Relaxed structures: In0.4375Ga0.5625As/In0.125Al0.875P on GaAs(001)

Each layer is strained to the substrate's lattice, and an alloy is one quasirandom cell.

A superlattice of the two layers (Al20As24Ga14In14P24), relaxed in r2SCAN:
96
Lattice="7.9917 0 0 0 7.9917 0 0 0 34.1845" pbc="T T T"
Ga 3.99 4.028 0.821
In 7.984 4.035 0.804
In 7.984 7.95 0.799
Ga 3.991 7.952 0.827
As 5.888 3.995 2.34
As 2.091 4.1 2.304
As 2.079 7.888 2.322
As 5.903 0.001 2.359
In 2.036 2.009 3.815
Ga 5.935 2.012 3.779
Ga 2.047 5.982 3.806
Ga 5.945 5.982 3.765
As 7.979 5.919 5.133
As 7.869 2.091 5.245
As 4.01 5.993 5.264
As 4.105 1.992 5.375
Ga 4.028 4.027 6.719
Ga 7.941 4.042 6.701
Ga 4.041 7.954 6.726
In 7.951 7.964 6.731
As 1.998 4.001 8.061
As 2.109 0.004 8.163
As 5.974 4.1 8.19
As 5.884 7.893 8.289
In 2.075 2.03 9.758
In 5.937 2.026 9.764
In 2.059 5.97 9.756
Ga 5.934 5.973 9.756
As 7.886 5.99 11.165
As 0.01 1.999 11.286
As 4.105 5.978 11.383
As 4.008 2.006 11.506
In 7.947 4.033 12.85
In 7.95 7.951 12.846
Ga 4.041 4.028 12.861
Ga 4.042 7.953 12.865
As 2.1 4.101 14.29
As 2.091 7.886 14.31
As 5.889 3.995 14.437
As 5.905 -0.001 14.455
In 2.05 2.009 15.809
Ga 2.056 5.98 15.803
Ga 5.929 2.01 15.867
Ga 5.937 5.982 15.858
As 0.025 5.895 17.155
As 7.908 2.098 17.274
As 3.968 5.995 17.324
As 4.068 1.993 17.442
Al 0.007 4.036 18.736
In 0.014 7.953 18.727
Al 3.989 4.03 18.783
Al 3.987 7.955 18.794
P 1.987 4.002 20.117
P 6.006 4.123 20.05
P 5.912 7.871 20.137
P 2.082 7.988 20.206
Al 2.008 2.013 21.488
In 5.987 2.018 21.476
Al 2.008 5.98 21.495
Al 5.986 5.978 21.518
P 0.007 5.992 22.824
P 3.99 5.98 22.84
P 0.097 1.998 22.89
P 3.9 2.006 22.906
Al 0.018 4.007 24.17
Al 3.981 4.005 24.173
Al 0.017 7.979 24.172
Al 3.98 7.978 24.177
P 5.998 0 25.485
P 2.008 4.004 25.488
P 5.987 3.993 25.462
P 1.996 7.983 25.512
Al 2.009 2.012 26.806
Al 5.986 2.011 26.803
Al 2.008 5.979 26.801
Al 5.985 5.978 26.797
P 3.996 1.997 28.146
P 0.004 2.093 28.095
P 0.011 5.897 28.073
P 3.985 5.993 28.125
Al 0.022 4.008 29.499
Al 3.983 4.007 29.457
In 0.027 7.98 29.511
Al 3.98 7.979 29.461
P 2.03 3.993 30.85
P 5.974 4.084 30.752
P 5.873 7.902 30.841
P 2.132 0.003 30.94
Al 2.062 2.014 32.229
In 5.934 2.018 32.225
Al 2.055 5.977 32.211
Al 5.94 5.973 32.181
P 7.977 5.991 33.391
P 0.102 1.998 33.521
P 4.014 5.977 33.612
P 3.897 2.007 33.74
